Relaxed surfaces of MoN4Si2Cl2Zn (Pc)

Miller indices refer to the conventional cell with roughly a = 5.0 Å, b = 21.9 Å, c = 5.8 Å, beta = 90.0°. A slab's termination, or an adsorbate's site, needn't be the most stable one. Unless it was free, the lattice is the bulk crystal's, which may come from another functional.

A (010) slab (8 Cl, 4 Mo, 16 N, 8 Si and 4 Zn atoms), relaxed in r2SCAN:
40
Lattice="5.0087 0 0 -0.0029 5.7588 0 0 0 33.652" pbc="T T F"
Cl 2.926 2.537 7.283
Cl 0.424 5.417 7.284
Zn 4.181 1.098 8.571
Zn 1.675 3.976 8.574
Cl 0.42 2.538 9.863
Cl 2.929 5.417 9.862
N 4.172 1.278 13.344
N 1.669 2.718 13.347
N 4.172 4.157 13.347
N 1.665 5.597 13.347
Si 0.831 1.278 13.843
Si 3.336 2.718 13.845
Si 0.83 4.157 13.845
Si 3.333 5.597 13.843
N 0.829 1.278 15.579
N 3.333 2.717 15.579
N 0.828 4.157 15.58
N 3.331 5.597 15.578
Mo 2.498 1.277 16.826
Mo 5.001 2.717 16.826
Mo 2.496 4.157 16.826
Mo 5 5.597 16.826
N 0.829 1.277 18.072
N 3.332 2.717 18.074
N 0.827 4.157 18.074
N 3.332 5.596 18.073
Si 0.831 1.278 19.807
Si 3.335 2.717 19.809
Si 0.83 4.158 19.809
Si 3.334 5.597 19.808
N 4.173 1.278 20.305
N 1.667 2.718 20.305
N 4.171 4.157 20.308
N 1.667 5.598 20.305
Cl 2.931 2.537 23.79
Cl 0.419 5.417 23.789
Zn 1.676 1.097 25.078
Zn 4.18 3.977 25.082
Cl 0.426 2.537 26.368
Cl 2.925 5.417 26.369
